Relaxed crystal structures

MoGe2 (P6222), relaxed in r2SCAN:
{"group": "P6_222", "cell": {"a": 4.805, "c": 6.767}, "sites": [["Mo", "3d", 0.5, 0, 0.5], ["Ge", "6j", 0.1665, 0.333, 0.5]]}

Ge4NbN7 (F-43m), relaxed in r2SCAN:
{"group": "F-43m", "cell": {"a": 8.514}, "sites": [["Nb", "4a", 0, 0, 0], ["Ge", "16e", 0.3793, 0.3793, 0.3793], ["N", "24f", 0.2478, 0, 0], ["N", "4c", 0.25, 0.25, 0.25]]}

RuBeGe (I4mm), relaxed in r2SCAN:
{"group": "I4mm", "cell": {"a": 3.026, "c": 7.838}, "sites": [["Ru", "2a", 0, 0, 0], ["Ge", "2a", 0, 0, 0.6763], ["Be", "2a", 0, 0, 0.3472]]}

FeBeGe (I4mm), relaxed in r2SCAN:
{"group": "I4mm", "cell": {"a": 2.89, "c": 7.543}, "sites": [["Fe", "2a", 0, 0, 0], ["Ge", "2a", 0, 0, 0.6753], ["Be", "2a", 0, 0, 0.3532]]}

FeBeGe (I4mm), relaxed in PBEsol:
{"group": "I4mm", "cell": {"a": 2.885, "c": 7.53}, "sites": [["Fe", "2a", 0, 0, 0], ["Ge", "2a", 0, 0, 0.6755], ["Be", "2a", 0, 0, 0.3529]]}

RuOsBe2Ge2 (P4mm), relaxed in r2SCAN:
{"group": "P4mm", "cell": {"a": 3.038, "c": 7.828}, "sites": [["Os", "1a", 0, 0, 0], ["Ge", "1a", 0, 0, 0.6757], ["Be", "1a", 0, 0, 0.3471], ["Ru", "1b", 0.5, 0.5, 0.5013], ["Ge", "1b", 0.5, 0.5, 0.1787], ["Be", "1b", 0.5, 0.5, 0.8486]]}

RuBeGe (P4/nmm), relaxed in r2SCAN:
{"group": "P4/nmm", "origin": 2, "cell": {"a": 3.064, "c": 7.934}, "sites": [["Ru", "2c", 0.25, 0.25, 0.2357], ["Ge", "2c", 0.25, 0.25, 0.6113], ["Be", "2c", 0.25, 0.25, 0.9374]]}

RuIrBe2GaGe (P4mm), relaxed in r2SCAN:
{"group": "P4mm", "cell": {"a": 3.003, "c": 8.029}, "sites": [["Ir", "1a", 0, 0, 0], ["Ge", "1a", 0, 0, 0.6837], ["Be", "1a", 0, 0, 0.3621], ["Ru", "1b", 0.5, 0.5, 0.5135], ["Ga", "1b", 0.5, 0.5, 0.1949], ["Be", "1b", 0.5, 0.5, 0.8591]]}
